Relaxed structures: bilayer NiSeO3

The layers stand free in vacuum.

The bilayer (4 Ni, 12 O and 4 Se atoms), relaxed in r2SCAN+rVV10:
20
Lattice="4.8037 -0.1068 0 -0.965 4.707 0 0 0 25.92" pbc="T T F"
Se 2.667 3.196 8.163
O 3.234 1.669 8.682
O 1.063 3.48 8.682
O 3.4 4.074 9.455
Ni 2.7 0.311 10.105
Ni -0.177 2.712 10.105
O 1.036 1.242 10.771
O 3.375 1.838 11.517
O 1.204 3.649 11.517
Se 1.774 2.126 12.062
Se 3.711 4.447 13.858
O 3.075 0.028 14.403
O -0.523 3.03 14.403
O 0.609 0.73 15.149
Ni 3.75 1.554 15.815
Ni 0.858 3.967 15.815
O 2.085 2.499 16.465
O 3.216 0.197 17.238
O -0.382 3.199 17.238
Se 2.817 3.376 17.757

One layer alone (2 Ni, 6 O and 2 Se atoms), relaxed in r2SCAN+rVV10:
10
Lattice="4.8037 -0.1068 0 -0.965 4.707 0 0 0 25.92" pbc="T T F"
Se 3.71 4.446 13.87
O 3.072 0.026 14.392
O -0.524 3.027 14.392
O 0.605 0.725 15.16
Ni 3.747 1.559 15.814
Ni 0.863 3.966 15.814
O 2.086 2.5 16.468
O 3.216 0.199 17.237
O -0.38 3.2 17.237
Se 2.82 3.38 17.758
